Computed properties of Al4GeSb2Te (I-42m)

Al4GeSb2Te was modelled from Ga4GeSb2Te (I-42m; itself a constructed crystal) by replacing Ga by Al.

Our DFT code relaxed the cell in HSE06, with our DFT code's soft PAW datasets, plane waves to 420 eV, Gaussian smearing of 0.02 eV, and energies, forces and stresses corrected to twice the k-points along each axis by r2SCAN's change. A copy was also relaxed with r2SCAN (our DFT code) and the hybrid HISS+SOC (our DFT code).

Computing times, on virtual CPUs of a shared AMD EPYC server
Method | k-points | One run
HSE06 (our DFT code) | 4×4×4 | 66 s on 2 CPUs
r2SCAN (our DFT code) | 5×5×5 | 47 s on 1 CPU
r2SCAN+D3(BJ) (our DFT code) | 5×5×5 | 39 s on 1 CPU
MS0 (VASP) | 5×5×5 | not given
HISS+SOC (our DFT code) | 3×3×3 | 2.6 min on 8 CPUs
One run is the wall time to compute the 8-atom cell from scratch, at fixed geometry with those k-points, plus any analysis of its bands, orbitals and charges, which differs between methods. Semilocal runs correct the energies, forces and stresses of HSE06 (our DFT code) and HISS+SOC (our DFT code) for a coarse k-mesh, and a single run's time leaves them out.

HISS is a doubly range-separated hybrid on PBE, with exact exchange only at middle range.

Property | HSE06 | r2SCAN | HISS+SOC
Band gap (eV) | 1.60 | 1.33 | 1.62
Formation energy (eV/atom) | −0.279 | −0.266 | n/a
Volume per atom (Å³) | 28.09 | 28.13 | 27.78
Bulk modulus (GPa) | n/a | n/a | 59
Harmonic-mean hole mass (m_e) | n/a | 0.22 | n/a

In HSE06 the gap is direct. PBEsol in our DFT code disagrees on the formation energy, giving −0.133 eV/atom. WC in the program Quantum ESPRESSO disagrees on the band gap, giving 0.92 eV.

At 0 K, HSE06 finds no imaginary vibration at the zone centre.

The crystal is tetragonal (I-42m). Its primitive cell in JSON:
{"lattice_angstrom": [[-3.0398, 3.0398, 6.0801], [3.0398, -3.0398, 6.0801], [3.0398, 3.0398, -6.0801]], "species": ["Al", "Al", "Al", "Al", "Ge", "Sb", "Sb", "Te"], "fractional": [[0.8926, 0.3513, 0.0], [0.6487, 0.6487, 0.5413], [0.3513, 0.8926, 0.0], [0.1074, 0.1074, 0.4587], [0.0, 0.0, 0.0], [0.25, 0.75, 0.5], [0.75, 0.25, 0.5], [0.5, 0.5, 0.0]]}